Relaxed structures from a DFT study of interstitial H near the interface of Al2O3 on GaN(0001)

They can include metastable forms and reference structures, such as a clean host or a free molecule. Learned potentials proposed many of the starting structures, and made any amorphous part.

A periodic cell (Al104Ga150H9N150O158, charge -1), relaxed in HSE06:
571
Lattice="11.037 11.47 0 -11.92 11.47 0 -0.3313 -0.3754 23.6772" pbc="T T T"
N -3.619 5.503 0.036
N 0.796 10.094 0.037
N -4.061 16.967 0.044
N 0.347 21.553 0.036
N 2.523 4.004 0.074
N -0.526 4.79 0.116
N -3.182 13.926 0.117
N 8.297 13.93 0.111
N 2.083 15.479 0.069
N -0.967 16.253 0.128
N 0.332 1.687 0.186
N 4.747 6.267 0.163
N 1.684 7.067 0.248
N -4.515 8.556 0.153
N 6.959 8.557 0.154
N -7.576 9.362 0.184
N 3.905 9.369 0.187
N -5.382 11.641 0.232
N 6.094 11.645 0.235
N -0.106 13.161 0.197
N 4.305 17.738 0.179
N -1.432 7.838 0.282
N -2.32 10.893 0.277
N 9.15 10.889 0.278
N 1.238 18.534 0.26
N -1.881 19.302 0.298
Ga -8.938 10.623 0.739
Ga 2.546 10.631 0.745
Ga -6.764 12.952 0.669
Ga 4.718 12.958 0.677
Ga -9.766 13.662 0.697
Ga 1.717 13.671 0.701
Ga -4.571 15.208 0.677
Ga 6.912 15.214 0.672
Ga -7.611 15.941 0.745
Ga -1.005 3.012 0.765
Ga 1.223 5.246 0.793
Ga -1.903 6.009 0.796
Ga -4.922 6.753 0.777
Ga 3.482 7.575 0.816
Ga 0.342 8.361 0.83
Ga -5.814 9.828 0.827
Ga 5.667 9.831 0.832
Ga -0.511 11.341 0.801
Ga 7.857 12.202 0.85
Ga -1.447 14.479 0.777
Ga 3.867 15.94 0.752
Ga 0.783 16.713 0.803
Ga -2.346 17.473 0.807
Ga -5.368 18.222 0.774
Ga 3.036 19.045 0.825
Ga -0.105 19.828 0.841
Ga -0.959 22.807 0.795
Ga -2.792 9.086 0.882
Ga 8.681 9.088 0.89
Ga -3.622 12.199 0.852
N 2.111 2.202 2.66
N -0.982 2.975 2.71
N 4.306 4.493 2.703
N 1.226 5.268 2.729
N -1.87 6.02 2.742
N -4.949 6.789 2.734
N 6.527 6.79 2.733
N 3.439 7.566 2.75
N -8.944 10.619 2.7
N 2.539 10.626 2.708
N -0.526 11.378 2.74
N 10.949 11.374 2.732
N -6.734 12.915 2.655
N 4.741 12.916 2.665
N 1.669 13.677 2.672
N -1.422 14.446 2.725
N -4.529 15.201 2.674
N 6.947 15.206 2.668
N 3.86 15.963 2.714
N 0.783 16.736 2.744
N 0.349 8.336 2.761
N -2.756 9.092 2.803
N 8.719 9.096 2.811
N -5.833 9.856 2.761
N 5.646 9.857 2.765
N -3.632 12.163 2.776
N 7.842 12.16 2.772
N -2.312 17.488 2.755
N 2.992 19.034 2.759
N -0.093 19.805 2.773
Ga 2.547 3.979 3.349
Ga -8.488 12.404 3.33
Ga 2.989 12.41 3.345
Ga -6.287 14.688 3.335
Ga 5.196 14.69 3.334
Ga 0.35 1.699 3.35
Ga -0.539 4.754 3.376
Ga -3.636 5.501 3.365
Ga 4.759 6.272 3.362
Ga 1.672 7.049 3.384
Ga -1.422 7.801 3.394
Ga -4.523 8.57 3.406
Ga 6.953 8.571 3.412
Ga -7.614 9.36 3.373
Ga 3.867 9.358 3.375
Ga 0.794 10.113 3.402
Ga -2.3 10.884 3.399
Ga 9.179 10.89 3.408
Ga -5.415 11.657 3.366
Ga 6.064 11.658 3.371
Ga -0.09 13.171 3.36
Ga -3.199 13.957 3.371
Ga 8.275 13.956 3.359
Ga 2.104 15.451 3.364
Ga -0.982 16.224 3.389
Ga -4.085 16.971 3.364
Ga 4.32 17.745 3.361
Ga 1.227 18.518 3.398
Ga -1.867 19.278 3.397
Ga 0.348 21.59 3.408
N 0.345 1.696 5.294
N 2.538 3.984 5.295
N -0.538 4.749 5.317
N -3.627 5.515 5.316
N 4.754 6.285 5.314
N 1.665 7.053 5.321
N -1.418 7.799 5.342
N -4.512 8.585 5.346
N -7.614 9.355 5.321
N 3.865 9.357 5.324
N 0.782 10.106 5.343
N -2.295 10.877 5.343
N -5.401 11.65 5.312
N 6.069 11.651 5.318
N -8.487 12.395 5.277
N 2.978 12.407 5.304
N -0.098 13.165 5.316
N -3.186 13.942 5.325
N 8.272 13.935 5.301
N -6.284 14.696 5.293
N 5.193 14.695 5.293
N 2.093 15.456 5.322
N -0.982 16.223 5.34
N -4.076 16.987 5.314
N 4.317 17.76 5.313
N 1.218 18.517 5.344
N -1.862 19.281 5.344
N 0.335 21.585 5.35
N 6.963 8.588 5.354
N 9.185 10.888 5.354
Ga 2.11 2.195 5.947
Ga -0.99 2.959 5.946
Ga 4.297 4.494 5.946
Ga -6.737 12.916 5.946
Ga 3.871 15.971 5.929
Ga -0.087 -0.06 6.022
Ga 1.224 5.265 5.967
Ga -1.857 6.008 5.99
Ga -4.944 6.792 5.955
Ga 6.523 6.794 5.957
Ga -8.048 7.568 5.953
Ga 3.428 7.564 5.953
Ga 0.343 8.317 5.987
Ga -2.732 9.084 5.977
Ga 8.743 9.1 5.983
Ga -5.845 9.868 5.956
Ga 5.63 9.871 5.966
Ga -8.937 10.632 5.974
Ga 2.542 10.627 5.975
Ga -0.531 11.384 5.989
Ga -3.632 12.15 5.958
Ga 7.84 12.153 5.969
Ga 4.742 12.918 5.951
Ga 1.659 13.672 5.974
Ga -1.418 14.436 5.976
Ga -4.524 15.208 5.955
Ga 6.959 15.207 5.955
Ga 0.777 16.735 5.989
Ga -2.316 17.498 5.969
Ga -0.101 19.801 5.993
N -1.048 2.931 7.859
N -4.093 3.743 7.905
N 4.281 4.5 7.885
N 1.23 5.309 7.901
N -1.848 5.99 7.937
N -4.934 6.81 7.898
N 6.532 6.813 7.9
N -8.054 7.571 7.901
N 3.429 7.578 7.9
N 0.341 8.32 7.939
N -2.712 9.083 7.924
N 8.762 9.1 7.931
N -5.846 9.877 7.9
N 5.624 9.883 7.914
N -8.946 10.617 7.919
N 2.529 10.627 7.923
N -0.518 11.376 7.941
N -3.62 12.138 7.908
N 7.826 12.128 7.923
N -6.732 12.914 7.89
N 4.725 12.921 7.899
N -9.773 13.63 7.868
N 1.65 13.672 7.935
N -1.408 14.428 7.934
N -4.516 15.21 7.902
N 3.864 15.984 7.873
N -2.319 17.494 7.917
N -0.099 19.795 7.945
N -0.07 -0.046 7.974
N 0.768 16.736 7.958
Ga -2.765 2.449 8.526
Ga -6.708 6.302 8.489
Ga 4.752 6.282 8.491
Ga -4.5 8.614 8.514
Ga 6.973 8.619 8.518
Ga -7.617 9.364 8.535
Ga 3.859 9.357 8.542
Ga -5.402 11.67 8.543
Ga -3.19 13.925 8.535
Ga -6.307 14.707 8.506
Ga 5.18 14.705 8.512
Ga 2.122 15.455 8.536
Ga 2.48 3.946 8.577
Ga -0.506 4.659 8.616
Ga -3.62 5.524 8.563
Ga 1.674 7.057 8.561
Ga -1.411 7.763 8.586
Ga -10.702 10.113 8.617
Ga 0.784 10.082 8.609
Ga -2.284 10.873 8.572
Ga 9.206 10.901 8.587
Ga 6.056 11.671 8.572
Ga -8.492 12.394 8.568
Ga 2.977 12.398 8.577
Ga -0.104 13.14 8.614
Ga -1.022 16.223 8.576
Ga -4.085 16.997 8.558
Ga 1.23 18.535 8.574
Ga -1.859 19.266 8.584
Ga 0.37 1.802 8.671
H 0.737 3.437 9.363
N -6.707 6.33 10.412
N 4.786 6.317 10.416
N -4.495 8.677 10.446
N -6.278 14.72 10.436
N 5.179 14.723 10.446
N -2.74 2.458 10.471
N -3.689 5.543 10.53
N -1.423 7.766 10.543
N 6.978 8.667 10.451
N -7.63 9.386 10.474
N 3.844 9.363 10.484
N -2.261 10.893 10.519
N 9.201 10.876 10.536
N -5.423 11.722 10.485
N 6.02 11.726 10.531
N -8.527 12.402 10.532
N 2.952 12.388 10.534
N -3.174 13.93 10.471
N 2.158 15.449 10.496
N -4.106 17.001 10.521
N -1.857 19.221 10.537
N 2.645 3.986 10.557
N -0.658 4.781 10.624
N 1.687 7.013 10.553
N -10.683 10.008 10.584
N 0.797 10.014 10.575
N -0.107 13.104 10.605
N -1.045 16.215 10.552
N 1.254 18.496 10.559
N 0.325 1.575 10.716
Ga -4.085 3.72 11.044
Ga 1.207 5.185 11
Ga 0.78 16.685 11.002
Ga -0.994 2.931 11.148
Ga 4.394 4.555 11.086
Ga -4.979 6.886 11.073
Ga 6.509 6.87 11.062
Ga -7.995 7.603 11.077
Ga 3.478 7.567 11.082
Ga -2.708 9.12 11.086
Ga 8.762 9.104 11.092
Ga -5.853 9.937 11.055
Ga 5.618 9.918 11.071
Ga -6.771 12.983 11.147
Ga -1.444 14.401 11.138
Ga -4.525 15.185 11.053
Ga 3.933 16.038 11.07
Ga 2.103 2.22 11.209
Ga 0.333 8.223 11.241
Ga -8.952 10.623 11.204
Ga 2.533 10.601 11.2
Ga -3.638 12.148 11.163
Ga 7.836 12.148 11.169
Ga 4.674 13.005 11.191
Ga 1.67 13.68 11.157
Ga -0.108 19.702 11.247
Ga -1.971 6.038 11.29
Ga -12.002 11.247 11.327
Ga -0.511 11.27 11.287
Ga -2.388 17.492 11.27
H -3.586 12.116 12.704
H 7.862 12.116 12.71
O 1.108 5.029 12.848
O -4.912 7.441 12.834
O 6.578 7.368 12.833
O 0.664 16.473 12.835
O 3.874 7.472 12.889
O -7.592 7.555 12.879
O -2.4 8.99 12.925
O 5.308 9.967 12.888
O -6.157 10.06 12.868
O -4.593 14.824 12.877
O 6.866 14.832 12.872
O -7.141 16.21 12.944
O 4.351 16.292 12.915
O -2.857 20.409 12.922
O -7.062 13.312 12.951
O 4.238 13.504 12.973
O 1.4 13.88 12.991
O 1.852 2.47 13.069
O -1.089 3.006 13.103
O -0.242 10.728 13.093
O -8.941 10.841 13.094
O 2.559 10.825 13.085
O -1.502 14.468 13.084
O -2.882 17.596 13.139
O -0.226 19.287 13.148
O -0.699 22.12 13.118
O -2.486 6.17 13.153
O 0.227 7.861 13.165
Al -3.351 7.712 13.658
Al -6.315 14.731 13.745
Al -3.79 19.125 13.662
Al 0.509 3.588 13.785
Al 5.284 8.352 13.803
Al -6.195 8.458 13.799
Al 5.176 14.823 13.754
Al 0.124 15.009 13.77
Al -2.756 2.909 13.896
Al 4.023 6.039 13.925
Al 0.837 6.38 13.933
Al -7.321 10.999 13.927
Al -3.176 14.38 13.881
Al 3.621 17.591 13.896
Al 0.412 17.831 13.926
Al 4.146 10.851 13.967
Al -0.901 9.221 14.065
Al -1.361 20.631 14.076
Al -10.357 11.06 14.319
Al 1.137 11.153 14.297
Al 2.533 13.837 14.384
Al -9.117 13.852 14.572
O 2.015 17.669 14.727
O -0.302 5.257 14.828
O 2.421 6.194 14.778
O 6.952 8.608 14.85
O -3.248 12.817 14.765
O 8.229 12.801 14.754
Al -2.154 5.766 14.914
O -4.498 8.658 14.857
O -0.704 16.732 14.857
Al -2.557 17.211 14.913
O 4.24 9.387 14.99
O -7.217 9.493 14.961
O 5.11 11.932 14.976
O -6.356 11.958 15.049
O -7.813 15.022 15.013
O 3.722 15.078 14.995
O 5.084 6.837 15.059
O -6.404 6.92 15.07
O -1.827 7.65 15.115
O -2.298 19.094 15.109
O 0.441 0.733 15.195
O -2.512 4.044 15.181
O 0.725 9.645 15.232
O 9.43 10.23 15.209
O -2.007 10.283 15.229
O -8.839 12.198 15.224
O 2.65 12.2 15.18
O 0.009 12.264 15.194
O 6.237 14.445 15.219
O -5.267 14.457 15.236
O -2.95 15.506 15.173
O 0.253 21.009 15.24
O 1.016 14.591 15.29
O 1.316 3.13 15.383
Al 9.714 11.948 15.36
Al -1.741 12.013 15.38
Al 6.593 12.637 15.573
Al -4.872 12.663 15.608
O -3.967 5.959 15.675
O -4.378 17.427 15.69
Al 7.946 9.636 15.923
Al -3.484 9.66 15.94
Al 6.486 7.318 16.125
Al -4.967 7.359 16.121
Al -4.018 4.23 16.294
Al -4.454 15.706 16.284
Al 2.401 6.469 16.528
O 7.253 11.09 16.543
Al -7.396 12.319 16.516
Al 4.071 12.309 16.48
Al 2.052 17.999 16.46
Al 0.612 1.937 16.646
Al -0.187 5.032 16.622
Al -7.371 9.203 16.646
O -4.198 11.106 16.566
Al 0.254 13.521 16.609
Al 4.05 9.139 16.679
Al -7.566 15.416 16.735
Al 3.887 15.427 16.721
Al -0.539 16.658 16.65
O -1.152 1.412 16.837
O -8.807 8.226 16.834
O -1.549 13.038 16.803
O 0.337 18.169 16.801
O 2.556 8.204 16.86
Al 0.982 9.141 16.89
Al 0.508 20.369 16.872
O -1.762 5.828 16.961
O 0.745 6.422 16.959
Al -1.849 7.614 17.026
O -2.154 17.322 16.982
Al -2.352 19.094 17.026
O -3.488 8.299 17.084
O 7.932 8.289 17.088
O -5.744 12.926 17.229
O 5.709 12.897 17.183
O -8.097 13.828 17.305
O 3.382 13.83 17.284
O 3.245 5.206 17.423
O 5.305 8.034 17.354
O -6.119 8.098 17.357
O -0.692 8.902 17.44
O 3.974 10.75 17.449
O -5.993 15.985 17.381
O 5.467 15.982 17.367
O 2.76 16.688 17.396
O -1.198 20.363 17.448
O -0.063 3.524 17.517
O -7.471 10.771 17.486
O -0.277 15.144 17.483
O -2.974 3.816 17.773
O -3.4 15.312 17.767
Al -1.897 2.463 18.014
Al -2.396 13.926 18.024
Al -4.77 11.824 18.082
Al 6.712 11.835 18.061
O -10.412 12.846 18.123
O 1.074 12.903 18.134
O -9.954 9.788 18.453
O 1.561 9.88 18.476
Al -2.42 5.357 18.694
O -3.41 12.641 18.747
O 8.057 12.656 18.741
Al -2.854 16.838 18.71
O -1.774 7.223 18.997
Al -8.635 13.78 18.985
Al 2.87 13.797 18.973
O -2.252 18.683 19.033
Al -6.407 7.693 19.059
Al 5.064 7.677 19.074
Al -1.193 9.318 19.116
Al -1.654 20.781 19.125
O 5.905 10.801 19.24
Al -10.387 11.404 19.178
Al 1.099 11.474 19.206
Al -6.031 16.106 19.207
Al 5.447 16.113 19.189
O 2.12 3.673 19.345
O -5.556 10.794 19.269
O -0.623 11.042 19.297
O -1.078 22.489 19.315
Al 0.297 3.466 19.393
Al 2.928 5.313 19.376
O -6.835 6.022 19.393
O 4.647 6.011 19.434
O -7.734 8.815 19.447
O 3.742 8.821 19.416
O -2.78 10.126 19.376
O 8.676 10.125 19.377
Al -7.376 10.65 19.374
Al 4.088 10.659 19.351
Al -0.107 14.961 19.352
O 1.722 15.157 19.387
O -1.207 16.438 19.447
Al 2.486 16.807 19.374
O 1.207 18.111 19.439
O -0.922 2.192 19.511
O -0.777 4.959 19.454
O 1.684 6.648 19.477
O -1.352 13.7 19.461
Al 1.941 8.454 19.648
O -8.535 12.053 19.601
O 2.957 12.08 19.599
O -3.948 5.209 19.702
Al -2.042 11.991 19.684
Al 9.413 11.973 19.679
O -7.123 14.746 19.683
O 4.375 14.747 19.676
O -4.385 16.665 19.714
Al 1.492 19.913 19.655
Al -0.191 6.667 19.802
Al -0.663 18.142 19.842
O -4.986 8.1 19.948
O 6.487 8.105 19.944
Al -4.351 9.681 19.873
Al 7.103 9.696 19.873
O 0.119 8.509 20.072
O -0.345 19.965 20.1
O -10.338 11.16 21.127
O 1.138 11.203 21.136
O 0.532 3.628 21.311
O 3.047 5.124 21.301
O -7.501 10.62 21.331
O 3.974 10.626 21.32
O -5.187 13.569 21.346
O 0.094 15.1 21.302
O 2.605 16.628 21.305
O -2.59 12.114 21.41
O 8.867 12.101 21.412
O 6.29 13.574 21.351
O -0.694 6.325 21.548
O -9.445 8.632 21.474
O 2.038 8.665 21.467
O -8.529 13.745 21.539
O -6.116 16.243 21.535
O 5.359 16.254 21.534
O -2.52 3.864 21.583
O -4.223 9.755 21.64
O 7.227 9.762 21.641
O 2.968 13.76 21.552
Al -6.685 14.413 21.56
Al 4.798 14.422 21.56
O -2.958 15.325 21.59
O -1.155 17.781 21.572
Al -3.88 5.135 21.651
O -3.455 6.924 21.724
O 4.82 7.646 21.743
O -1.439 9.27 21.739
Al -8.768 11.915 21.671
Al 2.725 11.933 21.68
Al -4.321 16.599 21.659
O -3.913 18.39 21.733
O -6.646 7.641 21.751
Al 0.482 9.604 21.768
Al 1.796 15.123 21.848
O -1.906 20.728 21.75
Al 0.028 21.05 21.768
Al 2.231 3.638 21.865
Al -0.875 4.528 21.911
Al -4.846 8.069 21.896
Al 6.623 8.072 21.895
Al -3.579 13.609 21.913
Al 7.902 13.61 21.904
Al -1.313 15.982 21.923
Al 4.475 5.895 21.978
Al -7.82 8.998 22.005
Al 3.661 9.012 22.012
Al 4.037 17.371 22
Al -1.846 7.531 22.135
Al -2.704 10.483 22.137
Al 8.755 10.477 22.138
Al -2.306 18.995 22.151
H -0.023 1.29 22.845
H 1.349 6.721 22.908
H -5.677 11.232 22.891
H 5.798 11.237 22.894
H -0.46 12.767 22.856
H 0.905 18.189 22.92
N -8.832 11.978 23.646
N -6.665 14.334 23.645
N 2.651 11.986 23.653
N 4.816 14.34 23.653
